Relaxed structures from a DFT study of V2C (Pbcn)

They can include metastable forms and reference structures, such as a clean host or a free molecule. Learned potentials proposed many of the starting structures, and made any amorphous part.

A crystal (1 C and 2 V atoms), relaxed in rev-vdW-DF2:
3
Lattice="2.877 0 0 -1.4385 2.4915 0 0 0 4.4996" pbc="T T T"
C 0 0 0
V 0 1.661 1.146
V 1.438 0.831 3.353

A crystal (V2C), relaxed in rev-vdW-DF2:
{"group": "Pbcn", "cell": {"a": 4.52, "b": 5.721, "c": 5.01}, "sites": [["C", "4c", 0, 0.1265, 0.75], ["V", "8d", 0.2439, 0.3826, 0.9238]]}
